Relaxed structures from a DFT study of interstitial O in La2O3 (P-3m1)

They can include metastable forms, forms that only their symmetry keeps from distorting, and reference structures, such as a clean host or a free molecule. Many lattices were held, and may come from another functional. Learned potentials proposed many of the starting structures, and made any amorphous part.

A supercell with the defect (48 La and 73 O atoms, charge -1, net moment 1 μB), relaxed in HSE06:
121
Lattice="0 13.6321 0 11.8057 -6.816 0 0 -6.816 -12.254" pbc="T T T"
O 9.801 -10.195 -12.188
O 7.868 -6.837 -12.225
O 9.825 -3.482 -12.2
O 2.009 -3.342 -12.219
O 3.93 0.02 -12.246
O 7.819 0.012 -12.2
O -0.001 6.817 -12.225
La 3.933 -4.522 -10.758
La 1.962 5.691 -10.759
La 11.803 -11.349 -10.745
La 5.907 -7.953 -10.727
La 9.82 -7.973 -10.715
La 7.887 -4.564 -10.727
La 11.79 -4.541 -10.743
La 9.837 -1.152 -10.741
La 1.976 -1.13 -10.726
La 5.909 -1.123 -10.731
La 3.929 2.281 -10.733
La 7.875 2.262 -10.743
O 7.857 -9.095 -10.058
O 1.97 -5.662 -10.102
O 5.899 -5.684 -10.093
O 9.842 -5.701 -10.057
O 0.004 -2.268 -10.073
O 3.938 -2.255 -10.07
O 7.871 -2.287 -10.092
O 1.968 1.15 -10.074
O 5.885 1.142 -10.074
O 9.845 1.124 -10.094
O 0.003 4.542 -10.089
O 3.933 4.553 -10.083
O 11.803 -11.364 -8.309
O 9.836 -7.971 -8.28
O 5.908 -7.948 -8.287
O 7.874 -4.553 -8.298
O 3.949 -4.537 -8.322
O 11.804 -4.54 -8.295
O 9.839 -1.15 -8.308
O 1.963 -1.125 -8.288
O 5.922 -1.143 -8.307
O 3.936 2.286 -8.289
O 7.87 2.255 -8.311
O 1.965 5.7 -8.325
La 5.9 -5.68 -7.654
La 5.898 1.123 -7.65
La 9.831 1.129 -7.656
La 3.92 4.564 -7.654
La 1.986 7.972 -7.666
La 9.845 -5.691 -7.624
La 0.004 -2.282 -7.637
La 3.932 -2.262 -7.638
La 7.878 -2.281 -7.649
La 1.969 1.151 -7.642
La 0.017 4.541 -7.64
La 7.875 4.522 -7.623
O 2.005 -3.437 -6.192
O 0 0 -6.163
O 3.989 -0.013 -6.181
O 9.799 3.342 -6.161
O 1.982 3.482 -6.18
O 3.938 6.837 -6.155
O 7.876 -6.798 -6.107
O 5.905 -3.41 -6.121
O 9.816 -3.424 -6.116
O 7.878 -0.02 -6.135
O 5.936 3.408 -6.122
O 0 6.795 -6.128
La 3.931 -4.529 -4.619
La 7.861 -4.542 -4.606
La 9.834 -1.168 -4.607
La 1.908 -1.097 -4.61
La 5.893 -1.14 -4.617
La 11.801 2.189 -4.633
La 4.01 2.314 -4.635
La 7.89 2.269 -4.61
La 1.971 5.671 -4.62
La 5.933 5.697 -4.61
La 9.903 -7.948 -4.531
La 0.024 2.216 -4.533
O 2.101 1.22 -4.056
O 0.002 11.204 -4.051
O 3.913 -2.256 -3.981
O 5.918 1.126 -3.956
O 0.007 4.544 -3.965
O 7.876 4.536 -3.96
O 3.952 4.568 -3.967
O 1.983 7.948 -3.961
O 5.901 7.961 -3.952
O 9.806 -5.664 -3.923
O 7.862 -2.282 -3.948
O 9.83 1.107 -3.948
O 11.799 -6.812 -3.074
O 1.999 -1.151 -2.202
O 5.905 -1.145 -2.175
O 9.823 -1.132 -2.166
O 7.856 2.247 -2.16
O 3.931 2.28 -2.167
O 11.8 2.272 -2.162
O 1.978 5.708 -2.179
O 5.889 5.69 -2.172
O 3.945 9.098 -2.179
O 7.892 -4.56 -2.146
O -0.001 2.429 -2.073
O 9.706 5.595 -2.069
La 1.904 1.133 -1.597
La 11.783 4.6 -1.595
La 9.899 -5.719 -1.516
La 3.945 -2.273 -1.521
La 7.875 -2.287 -1.508
La 5.875 1.119 -1.518
La 9.837 1.144 -1.507
La 3.917 4.547 -1.518
La 7.798 4.501 -1.493
La 0.006 4.627 -1.495
La 1.973 7.983 -1.52
La 5.913 7.956 -1.51
O 5.903 -3.407 -0.006
O 3.931 -0.019 -0.02
O 5.871 3.407 -0.005
O 0.002 6.838 -0.001
O 1.992 10.239 -0.01
